Relaxed structures from a DFT study of these cases:
- Mo(CO)6 adsorbed on a full inhibitor layer of butylphosphonic acid (bound by BuPO3H2 + OH* → PC4H10O3* + H2O; 3.4 per nm²) on amorphous SiO2 with 4.1 OH per nm²
- the reaction [C4H10O3P]* + Mo(CO)6 → [C4H10O3P]Mo(CO)5* + CO at a full inhibitor layer of butylphosphonic acid (bound by BuPO3H2 + OH* → PC4H10O3* + H2O; 3.4 per nm²) on amorphous SiO2 with 4.1 OH per nm²
- the reaction Mo(CO)6 → Mo(CO)5* + CO at a full inhibitor layer of butylphosphonic acid (bound by BuPO3H2 + OH* → PC4H10O3* + H2O; 3.4 per nm²) on amorphous SiO2 with 4.1 OH per nm²
- Mo(CO)6 adsorbed on a full inhibitor layer of butylphosphonic acid (bound by BuPO3H2 + OH* → PC4H10O3* + H2O; 3.4 per nm²), less one molecule per cell, on amorphous SiO2 with 4.1 OH per nm²
- the reaction [C4H10O3P]* + Mo(CO)6 → [C4H10O3P]Mo(CO)5* + CO at a full inhibitor layer of butylphosphonic acid (bound by BuPO3H2 + OH* → PC4H10O3* + H2O; 3.4 per nm²), less one molecule per cell, on amorphous SiO2 with 4.1 OH per nm²
- the reaction Mo(CO)6 → Mo(CO)5* + CO at a full inhibitor layer of butylphosphonic acid (bound by BuPO3H2 + OH* → PC4H10O3* + H2O; 3.4 per nm²), less one molecule per cell, on amorphous SiO2 with 4.1 OH per nm²

They can include metastable forms and reference structures, such as a clean host or a free molecule. Learned potentials proposed many of the starting structures, and made any amorphous part.

A slab (C21H48MoO73P4Si29), relaxed in r2SCAN+rVV10 with the first 34 atoms held:
176
Lattice="12.0481 0 0 -0.1842 12.0409 0 0 0 32.5" pbc="T T F"
H 6.495 8.504 6
H 1.397 2.37 6.221
H 5.891 4.253 6.189
H 11.44 11.547 6.236
O 0.269 11.591 6.618
O 0.771 2.226 6.933
O 8.161 3.645 7.092
H 10.633 4.226 7.212
Si 6.606 3.958 7.436
Si 6.571 8.685 7.449
Si 0.771 0.764 7.654
O 7.192 10.182 7.744
H 2.94 4.14 7.884
Si 9.444 3.98 8.027
O 5.941 2.668 8.148
O 7.549 7.546 8.092
O 5.076 8.57 8.086
O 2.237 0.405 8.21
O 6.488 5.182 8.481
O 9.145 0.083 8.704
O 11.695 0.874 8.784
O 9.067 5.368 8.81
O 3.884 10.753 8.875
O 9.703 2.679 8.951
Si 7.654 6.183 8.968
Si 7.948 10.878 9.001
Si 3.326 0.06 9.347
Si 10.2 1.178 9.301
Si 4.285 9.267 9.312
O 8.806 9.659 9.647
O 2.968 8.441 9.835
O 6.863 11.426 10.101
O 5.329 9.28 10.562
O 2.308 11.819 10.685
Si 2.994 4.297 9.333
O 2.973 5.891 9.482
O 4.468 1.166 9.66
Si 5.351 2.521 9.657
O 4.369 3.75 9.983
O 1.786 3.588 10.15
O 7.368 6.419 10.545
Si 2.839 7.03 10.588
O 6.538 2.639 10.763
O 10.354 1.114 10.905
Si 9.198 9.485 11.214
O 1.399 6.833 11.318
O 10.683 10.035 11.451
O 11.732 3.294 11.587
O 4.135 7.027 11.58
Si 1.303 3.331 11.681
O 9.043 7.973 11.744
Si 7.108 11.498 11.708
O 9.041 3.189 11.773
Si 10.454 2.376 11.93
Si 4.991 8.382 11.913
O 7.956 0.88 12.026
Si 7.602 2.453 11.964
Si 7.719 7.063 11.983
Si 2.008 0.311 12.126
O 8.172 10.363 12.098
O 1.971 1.939 12.213
O 0.322 11.841 12.355
O 6.442 7.946 12.482
O 1.709 4.608 12.622
O 5.872 11.351 12.744
Si 1.188 6.139 12.777
Si 11.417 10.623 12.759
O 4.015 9.253 12.86
O 8.074 5.984 13.131
O 2.767 11.617 13.215
O 0.237 9.367 13.301
O 10.72 1.817 13.417
O 7.037 2.812 13.442
O 11.739 6.156 13.445
O 1.937 7.221 13.748
O 10.332 11.24 13.816
Si 3.38 10.296 13.923
Si 1.166 8.535 14.33
Si 10.209 0.682 14.429
Si 5.918 11.344 14.396
Si 8.603 5.715 14.635
O 9.253 4.252 14.73
O 8.663 1.019 14.755
Si 7.32 1.938 14.786
O 6.18 0.81 14.936
O 2.28 9.553 14.859
O 7.003 10.265 14.94
O 4.538 10.732 14.932
H 3.56 1.151 14.975
Si 11.36 6.56 14.986
H 6.168 8.552 15.045
O 9.769 6.791 15.066
O 5.622 7.743 15.144
H 7.924 10.475 15.123
O 0.09 7.959 15.431
H 1.224 1.627 15.551
H 9.663 3.886 15.551
O 1.855 3.944 15.748
O 7.363 5.959 15.675
O 10.969 0.699 15.855
C 3.272 1.252 16.019
O 7.25 2.961 16.043
H 1.347 11.991 15.987
O 11.902 5.497 16.077
C 1.793 0.986 16.227
H 3.501 2.273 16.314
P 6.12 6.745 16.252
O 9.326 10.247 16.428
H 3.136 6.145 16.476
H 3.892 0.578 16.614
P 1.295 5.006 16.585
O 5.024 5.811 16.627
O 2.178 6.335 16.587
C 10.299 9.783 16.825
O 10.403 2.939 16.904
P 10.665 1.505 17.2
H 5.171 4.189 17.232
H 7.644 8.281 17.173
H 5.318 9.347 17.279
P 6.816 2.821 17.569
O 5.321 3.284 17.615
C 6.765 7.761 17.574
C 1.443 9.999 17.622
C 1.439 1.333 17.669
Mo 11.815 8.784 17.741
H 1.651 2.39 17.779
O 2.471 10.474 17.771
O 9.517 0.744 17.934
H 8.55 1.049 17.939
H 7.728 4.981 17.96
O 7.021 1.433 18.052
C 10.505 7.305 18.135
C 5.746 8.774 18.108
C 0.032 1.035 18.185
H 2.139 0.821 18.339
C 1.006 4.648 18.314
H 11.751 11.996 18.302
H 0.336 3.787 18.363
O 9.809 6.439 18.429
H 7.128 7.106 18.372
H 2.947 3.7 18.52
H 8.807 3.707 18.473
C 7.761 4.025 18.485
H 4.913 8.241 18.579
H 7.214 10.258 18.616
H 0.453 5.484 18.747
H 4.994 11.375 18.814
C 1.111 7.847 18.956
C 2.322 4.416 19.061
H 2.89 5.351 19.09
C 6.381 9.739 19.104
H 11.929 1.461 19.182
C 11.259 9.658 19.385
C 5.385 10.763 19.629
O 1.83 7.486 19.772
C 7.214 4.151 19.912
H 6.188 4.531 19.875
H 6.814 9.17 19.935
H 4.542 10.272 20.123
H 5.857 11.438 20.344
H 1.555 2.963 20.443
H 7.154 3.156 20.366
H 8.111 6.058 20.36
O 10.913 10.183 20.351
C 2.105 3.911 20.481
H 4.064 3.009 20.685
H 9.086 4.685 20.827
C 8.057 5.058 20.801
H 1.469 4.617 21.026
C 3.421 3.713 21.22
H 3.963 4.658 21.304
H 3.264 3.328 22.228
C 7.495 5.148 22.213
H 6.482 5.556 22.205
H 7.449 4.161 22.68
H 8.108 5.79 22.847

A slab (C16H48O68P4Si29), relaxed in r2SCAN+rVV10 with the first 34 atoms held:
165
Lattice="12.0481 0 0 -0.1842 12.0409 0 0 0 30" pbc="T T F"
H 6.495 8.504 6
H 1.397 2.37 6.221
H 5.891 4.253 6.189
H 11.44 11.547 6.236
O 0.269 11.591 6.618
O 0.771 2.226 6.933
O 8.161 3.645 7.092
H 10.633 4.226 7.212
Si 6.606 3.958 7.436
Si 6.571 8.685 7.449
Si 0.771 0.764 7.654
O 7.192 10.182 7.744
H 2.94 4.14 7.884
Si 9.444 3.98 8.027
O 5.941 2.668 8.148
O 7.549 7.546 8.092
O 5.076 8.57 8.086
O 2.237 0.405 8.21
O 6.488 5.182 8.481
O 9.145 0.083 8.704
O 11.695 0.874 8.784
O 9.067 5.368 8.81
O 3.884 10.753 8.875
O 9.703 2.679 8.951
Si 7.654 6.183 8.968
Si 7.948 10.878 9.001
Si 3.326 0.06 9.346
Si 10.2 1.178 9.301
Si 4.285 9.267 9.312
O 8.806 9.659 9.647
O 2.968 8.441 9.835
O 6.863 11.426 10.101
O 5.329 9.28 10.562
O 2.308 11.819 10.685
Si 3.014 4.299 9.33
O 3.028 5.895 9.462
O 4.472 1.161 9.658
Si 5.362 2.513 9.665
O 4.379 3.741 9.989
O 1.796 3.613 10.152
O 7.342 6.431 10.536
Si 2.865 7.022 10.575
O 6.533 2.613 10.794
O 10.337 1.103 10.904
Si 9.194 9.472 11.214
O 1.421 6.797 11.28
O 11.72 3.287 11.546
O 10.673 10.021 11.469
O 4.145 7.033 11.584
Si 1.291 3.326 11.668
O 9.022 7.963 11.748
Si 7.096 11.486 11.704
O 9.027 3.175 11.79
Si 10.446 2.374 11.916
Si 4.968 8.405 11.921
Si 7.59 2.433 12.011
Si 7.675 7.079 11.973
Si 2.001 0.301 12.131
O 7.945 0.856 12.065
O 8.169 10.353 12.109
O 1.951 1.932 12.203
O 0.311 11.83 12.344
O 6.432 8 12.478
O 1.681 4.583 12.645
Si 1.18 6.13 12.742
O 5.846 11.29 12.706
O 3.959 9.273 12.838
Si 11.416 10.612 12.774
O 7.959 5.989 13.126
O 11.697 6.174 13.312
O 0.24 9.363 13.31
O 2.735 11.628 13.261
O 10.742 1.824 13.4
O 7.061 2.774 13.501
O 1.928 7.191 13.735
O 10.335 11.237 13.84
Si 3.346 10.286 13.946
Si 1.143 8.496 14.341
H 7.842 10.131 14.289
Si 10.262 0.702 14.439
Si 5.917 11.269 14.359
Si 8.482 5.815 14.644
O 8.743 1.041 14.832
Si 7.341 1.88 14.844
O 7.056 10.202 14.846
O 6.223 0.725 14.883
O 9.004 4.311 14.85
Si 11.306 6.544 14.855
O 2.258 9.517 14.882
O 4.533 10.702 14.938
O 9.729 6.828 14.958
O 5.404 7.72 15.008
H 6.029 8.469 15.059
O 5.029 5.258 15.425
O 0.068 7.862 15.386
H 9.381 4.136 15.745
O 7.353 6.304 15.734
O 11.198 0.799 15.767
O 11.818 5.295 15.769
P 5.777 6.448 15.868
O 7.171 2.779 16.171
H 4.965 3.997 16.508
H 3.741 8.08 16.986
O 4.952 3.295 17.215
P 11.594 4.666 17.202
H 9.479 10.935 17.24
P 11.015 0.792 17.345
O 10.212 4.072 17.254
O 0.711 3.693 17.41
H 3.358 6.421 17.426
P 6.316 2.578 17.528
H 9.87 2.601 17.549
H 11.175 10.491 17.46
H 0.526 2.681 17.65
C 5.452 6.909 17.568
O 9.724 1.607 17.661
C 3.967 7.289 17.705
H 6.1 7.748 17.846
C 10.39 11.17 17.803
O 6.178 1.194 17.981
O 0.206 1.33 17.97
H 7.455 4.574 18.162
H 5.707 6.061 18.209
H 0.681 6.505 18.164
H 10.978 6.722 18.186
C 11.781 6 18.375
C 7.237 3.624 18.66
H 8.196 3.126 18.82
C 3.575 7.762 19.103
H 2.549 8.143 19.051
H 8.431 9.745 19.148
H 9.961 8.887 19.25
C 10.135 11.034 19.307
H 4.196 8.619 19.384
H 8.543 5.828 19.71
C 9.404 9.742 19.652
H 9.532 11.879 19.651
C 11.738 5.499 19.82
H 11.088 11.086 19.841
H 5.623 4.41 19.859
H 3.095 5.791 19.873
C 6.536 3.823 20.001
H 0.527 4.814 19.986
H 10.823 4.918 19.981
C 3.659 6.68 20.17
H 4.69 6.367 20.348
H 6.215 2.849 20.381
H 7.117 6.563 20.446
C 7.946 5.871 20.625
H 0.644 7.241 20.64
H 10.939 7.304 20.663
C 11.794 6.641 20.827
C 7.439 4.494 21.036
H 3.26 7.031 21.123
H 8.294 3.836 21.229
C 9.209 9.581 21.153
H 8.575 6.304 21.405
H 8.656 8.672 21.39
H 8.652 10.427 21.563
H 10.17 9.534 21.671
H 6.896 4.576 21.982
C 11.793 6.143 22.265
H 0.611 5.508 22.46
H 10.897 5.552 22.471
H 11.817 6.971 22.974

A slab (C22H48MoO74P4Si29), relaxed in r2SCAN+rVV10 with the first 34 atoms held:
178
Lattice="12.0481 0 0 -0.1842 12.0409 0 0 0 32.5" pbc="T T F"
H 6.495 8.504 6
H 1.397 2.37 6.221
H 5.891 4.253 6.189
H 11.44 11.547 6.236
O 0.269 11.591 6.618
O 0.771 2.226 6.933
O 8.161 3.645 7.092
H 10.633 4.226 7.212
Si 6.606 3.958 7.436
Si 6.571 8.685 7.449
Si 0.771 0.764 7.654
O 7.192 10.182 7.744
H 2.94 4.14 7.884
Si 9.444 3.98 8.027
O 5.941 2.668 8.148
O 7.549 7.546 8.092
O 5.076 8.57 8.086
O 2.237 0.405 8.21
O 6.488 5.182 8.481
O 9.145 0.083 8.704
O 11.695 0.874 8.784
O 9.067 5.368 8.81
O 3.884 10.753 8.875
O 9.703 2.679 8.951
Si 7.654 6.183 8.968
Si 7.948 10.878 9.001
Si 3.326 0.06 9.347
Si 10.2 1.178 9.301
Si 4.285 9.267 9.312
O 8.806 9.659 9.647
O 2.968 8.441 9.835
O 6.863 11.426 10.101
O 5.329 9.28 10.562
O 2.308 11.819 10.685
Si 3.002 4.296 9.337
O 2.988 5.891 9.487
O 4.47 1.164 9.657
Si 5.361 2.516 9.669
O 4.376 3.747 9.985
O 1.792 3.603 10.167
O 7.319 6.455 10.519
Si 2.862 7.03 10.593
O 6.52 2.616 10.813
O 10.325 1.095 10.905
Si 9.209 9.473 11.208
O 1.43 6.832 11.336
O 10.69 10.017 11.468
O 11.709 3.269 11.556
O 4.159 7.026 11.584
Si 1.279 3.313 11.681
O 9.034 7.961 11.733
Si 7.095 11.473 11.705
O 9.013 3.16 11.817
Si 10.433 2.356 11.929
Si 7.68 7.087 11.95
Si 4.983 8.405 11.922
Si 7.572 2.425 12.037
Si 2.014 0.293 12.14
O 7.925 0.848 12.081
O 8.185 10.352 12.1
O 1.956 1.927 12.217
O 0.324 11.824 12.356
O 6.447 8.005 12.485
O 1.645 4.583 12.661
O 5.848 11.245 12.704
Si 1.149 6.129 12.772
O 3.936 9.236 12.831
Si 11.427 10.606 12.778
O 7.981 5.943 13.039
O 2.761 11.602 13.245
O 11.662 6.207 13.326
O 0.258 9.351 13.301
O 10.735 1.805 13.409
O 7.042 2.75 13.535
O 1.92 7.149 13.813
O 10.344 11.224 13.843
Si 3.361 10.267 13.947
H 7.85 10.075 14.163
Si 1.122 8.494 14.369
Si 5.961 11.224 14.36
Si 10.259 0.682 14.454
H 3.986 7.005 14.452
Si 8.377 5.839 14.6
O 4.895 7.238 14.708
O 8.742 1.043 14.846
O 7.216 10.333 14.841
O 6.187 0.695 14.893
Si 7.321 1.834 14.863
O 8.834 4.342 14.927
Si 11.218 6.572 14.863
O 9.631 6.839 14.947
O 2.268 9.495 14.887
O 4.575 10.634 14.921
O 5.106 4.781 15.292
O 0.005 7.88 15.385
O 7.104 6.398 15.487
P 5.553 6.151 15.656
O 11.203 0.787 15.775
H 9.266 4.172 15.802
O 11.704 5.32 15.78
O 2.547 0.609 15.966
O 7.158 2.654 16.259
H 4.948 3.853 16.438
C 3.196 0.436 16.896
H 3.551 7.944 16.855
H 3.043 6.266 17.081
H 9.746 10.716 17.086
O 10.139 3.959 17.195
P 11.496 4.611 17.18
O 4.937 3.255 17.271
O 0.65 3.668 17.317
C 5.167 6.611 17.338
P 11.034 0.725 17.354
H 9.808 2.461 17.547
C 3.701 7.054 17.473
P 6.281 2.535 17.58
H 0.487 2.666 17.613
H 5.838 7.414 17.646
O 5.726 9.679 17.595
H 11.437 10.498 17.57
O 9.701 1.47 17.686
C 10.525 11.069 17.772
O 0.194 1.327 17.988
H 5.369 5.734 17.96
C 5.027 10.516 17.957
O 6.062 1.146 18.057
H 0.509 6.428 18.266
H 10.798 6.582 18.284
H 7.408 4.476 18.355
C 11.625 5.877 18.429
Mo 4.148 0.058 18.669
C 7.217 3.481 18.77
H 8.915 9.135 18.818
H 8.185 2.985 18.87
C 3.299 7.372 18.912
H 2.305 7.829 18.896
C 2.387 11.038 19.094
C 10.075 10.898 19.223
H 3.966 8.143 19.313
O 1.435 10.406 19.31
C 3.224 1.726 19.416
H 2.684 5.347 19.412
H 10.553 8.814 19.38
H 9.223 11.557 19.417
C 9.681 9.46 19.533
C 11.59 5.264 19.831
C 3.293 6.155 19.826
O 2.677 2.636 19.85
H 0.386 4.576 19.941
H 10.682 4.661 19.945
H 10.886 11.205 19.89
H 8.367 5.742 20.002
H 4.299 5.756 19.971
C 6.527 3.539 20.134
H 5.577 4.077 20.051
H 6.279 2.52 20.445
C 4.675 11.666 20.531
H 6.865 6.255 20.778
H 2.904 6.404 20.815
H 0.468 6.955 20.785
H 10.765 6.967 20.849
C 11.23 1.937 20.922
C 7.763 5.643 20.908
C 11.64 6.314 20.933
C 9.158 9.313 20.954
H 8.292 9.959 21.117
C 7.406 4.191 21.2
H 8.85 8.289 21.167
H 8.323 3.603 21.309
O 0.095 1.488 21.404
O 4.992 11.375 21.596
H 8.338 6.073 21.729
H 9.923 9.593 21.683
H 6.886 4.134 22.16
C 11.681 5.679 22.315
H 0.517 5.047 22.427
H 10.803 5.05 22.481
H 11.705 6.434 23.102

A slab (C21H48MoO73P4Si29), relaxed in r2SCAN+rVV10 with the first 34 atoms held:
176
Lattice="12.0481 0 0 -0.1842 12.0409 0 0 0 32.5" pbc="T T F"
H 6.495 8.504 6
H 1.397 2.37 6.221
H 5.891 4.253 6.189
H 11.44 11.547 6.236
O 0.269 11.591 6.618
O 0.771 2.226 6.933
O 8.161 3.645 7.092
H 10.633 4.226 7.212
Si 6.606 3.958 7.436
Si 6.571 8.685 7.449
Si 0.771 0.764 7.654
O 7.192 10.182 7.744
H 2.94 4.14 7.884
Si 9.444 3.98 8.027
O 5.941 2.668 8.148
O 7.549 7.546 8.092
O 5.076 8.57 8.086
O 2.237 0.405 8.21
O 6.488 5.182 8.481
O 9.145 0.083 8.704
O 11.695 0.874 8.784
O 9.067 5.368 8.81
O 3.884 10.753 8.875
O 9.703 2.679 8.951
Si 7.654 6.183 8.968
Si 7.948 10.878 9.001
Si 3.326 0.06 9.347
Si 10.2 1.178 9.301
Si 4.285 9.267 9.312
O 8.806 9.659 9.647
O 2.968 8.441 9.835
O 6.863 11.426 10.101
O 5.329 9.28 10.562
O 2.308 11.819 10.685
Si 3.003 4.296 9.338
O 2.991 5.891 9.488
O 4.472 1.163 9.657
Si 5.363 2.515 9.67
O 4.376 3.744 9.986
O 1.791 3.607 10.171
O 7.317 6.459 10.517
Si 2.864 7.03 10.594
O 6.524 2.614 10.814
O 10.327 1.092 10.905
Si 9.212 9.472 11.206
O 1.433 6.832 11.338
O 10.695 10.016 11.456
O 11.712 3.261 11.569
O 4.161 7.027 11.585
Si 1.281 3.313 11.685
O 9.038 7.96 11.731
Si 7.097 11.469 11.706
O 9.018 3.152 11.828
Si 10.437 2.344 11.94
Si 7.68 7.091 11.946
Si 4.984 8.407 11.923
Si 7.575 2.419 12.039
Si 2.017 0.296 12.14
O 7.929 0.843 12.079
O 8.188 10.349 12.1
O 1.964 1.929 12.219
O 0.325 11.829 12.353
O 6.451 8.013 12.481
O 1.642 4.584 12.666
O 5.853 11.243 12.708
Si 1.147 6.13 12.774
O 3.934 9.239 12.829
Si 11.435 10.602 12.765
O 7.976 5.943 13.032
O 2.763 11.607 13.248
O 11.658 6.214 13.323
O 0.278 9.35 13.274
O 10.739 1.786 13.42
O 7.043 2.735 13.537
O 1.919 7.147 13.818
O 10.349 11.204 13.834
Si 3.362 10.27 13.947
H 7.852 10.062 14.163
H 3.978 6.994 14.423
Si 1.123 8.5 14.361
Si 5.965 11.214 14.364
Si 10.263 0.656 14.46
Si 8.374 5.838 14.592
O 4.896 7.212 14.663
O 8.747 1.023 14.848
O 7.217 10.317 14.841
O 6.194 0.682 14.907
Si 7.329 1.819 14.863
O 8.843 4.344 14.908
Si 11.211 6.59 14.856
O 9.622 6.847 14.941
O 2.266 9.5 14.886
O 4.577 10.626 14.924
O 5.11 4.759 15.262
O -0.008 7.905 15.37
O 7.096 6.386 15.48
P 5.543 6.133 15.626
O 11.198 0.725 15.789
H 9.282 4.17 15.78
O 11.71 5.354 15.786
O 2.638 0.613 16.008
O 7.183 2.65 16.253
H 4.947 3.828 16.404
H 3.572 8.001 16.792
C 3.278 0.445 16.944
H 2.998 6.335 16.932
O 4.939 3.224 17.233
O 10.147 3.955 17.158
P 11.49 4.639 17.18
C 5.119 6.6 17.298
H 9.816 10.69 17.328
P 11.074 0.747 17.372
O 0.659 3.729 17.353
C 3.663 7.086 17.383
H 9.836 2.481 17.529
P 6.307 2.569 17.576
H 0.508 2.697 17.613
H 5.801 7.382 17.634
O 5.752 9.662 17.621
O 9.742 1.492 17.706
H 11.541 10.559 17.726
O 0.247 1.389 17.941
H 5.273 5.715 17.922
C 10.625 11.122 17.928
C 5.09 10.525 17.99
O 6.131 1.201 18.127
H 7.384 4.578 18.208
H 0.427 6.461 18.331
H 10.716 6.599 18.257
C 11.541 5.9 18.439
Mo 4.233 0.074 18.718
C 7.216 3.616 18.701
H 8.198 3.156 18.838
C 3.2 7.362 18.811
H 2.228 7.864 18.762
H 2.494 5.337 19.18
C 2.485 11.045 19.157
H 3.875 8.087 19.278
H 9.319 9.167 19.364
O 1.54 10.41 19.398
C 10.28 11.091 19.42
C 3.288 1.728 19.477
H 9.365 11.666 19.588
C 3.092 6.11 19.671
H 8.157 6.11 19.658
C 11.434 5.277 19.835
H 11.026 9.118 19.797
O 2.724 2.624 19.917
H 5.525 4.209 19.907
H 10.528 4.663 19.891
H 4.071 5.672 19.874
C 10.096 9.675 19.948
H 0.232 4.601 19.995
H 11.08 11.583 19.982
C 6.518 3.773 20.052
H 6.59 6.558 20.34
H 6.357 2.781 20.482
C 7.541 6.065 20.56
H 2.636 6.332 20.637
C 4.789 11.682 20.569
H 0.229 6.977 20.844
H 10.53 6.983 20.756
C 11.394 6.335 20.928
C 7.32 4.631 21.029
H 8.287 4.149 21.213
H 8.046 6.654 21.327
C 9.718 9.68 21.423
H 8.785 10.226 21.583
O 5.128 11.384 21.625
H 9.582 8.671 21.814
H 6.796 4.642 21.989
H 10.494 10.164 22.02
C 11.318 5.729 22.321
H 10.423 5.112 22.431
H 0.135 5.094 22.521
H 11.285 6.503 23.09
